Relaxed structures from a DFT study of gaseous Mo(CO)4(PH3); name: tetracarbonyl(phosphine)molybdenum

They can include metastable forms and fragments. An ion may have rearranged or come apart. Learned potentials proposed many of the starting structures.

The neutral form of Mo(CO)4(PH3) (4 C, 3 H, 1 Mo, 4 O and 1 P atoms, singlet), relaxed in ωB97X-D3(BJ):
13
pbc="F F F"
Mo -0.085 -0.536 -0.417
C 0.528 0.638 -1.977
O 0.93 1.321 -2.802
C -0.61 -1.657 1.212
O -0.84 -2.253 2.161
C 1.479 0.035 0.553
O 2.413 0.384 1.139
C 0.981 -2.08 -1.146
O 1.637 -2.939 -1.53
P -1.35 1.359 0.496
H -2.719 1.567 0.2
H -0.91 2.67 0.214
H -1.453 1.49 1.897

The cation of Mo(CO)4(PH3) (4 C, 3 H, 1 Mo, 4 O and 1 P atoms, charge +1, doublet), relaxed in ωB97X-D3(BJ):
13
pbc="F F F"
Mo -0.016 0.593 0.271
C 0.987 0.092 -1.384
O 1.545 -0.197 -2.33
C 0.891 2.483 0.117
O 1.411 3.48 0.008
C 1.534 0.071 1.572
O 2.39 -0.217 2.254
C -1.594 1.055 -0.993
O -2.437 1.264 -1.719
P -1.01 -1.704 0.497
H -0.1 -2.762 0.313
H -2.055 -2.105 -0.355
H -1.548 -2.053 1.751

The anion of Mo(CO)4(PH3) (4 C, 3 H, 1 Mo, 4 O and 1 P atoms, charge -1, doublet), relaxed in ωB97X-D3(BJ):
13
pbc="F F F"
Mo -0.243 -0.564 0.073
C -1.173 -0.439 -1.719
O -1.702 -0.325 -2.75
C 0.199 -0.575 2.047
O 0.459 -0.545 3.182
C -0.21 -2.555 -0.012
O -0.143 -3.714 -0.079
C 1.567 -0.483 -0.582
O 2.667 -0.425 -0.978
P -0.346 1.846 0.186
H 0.804 2.627 -0.115
H -0.654 2.551 1.382
H -1.224 2.602 -0.636
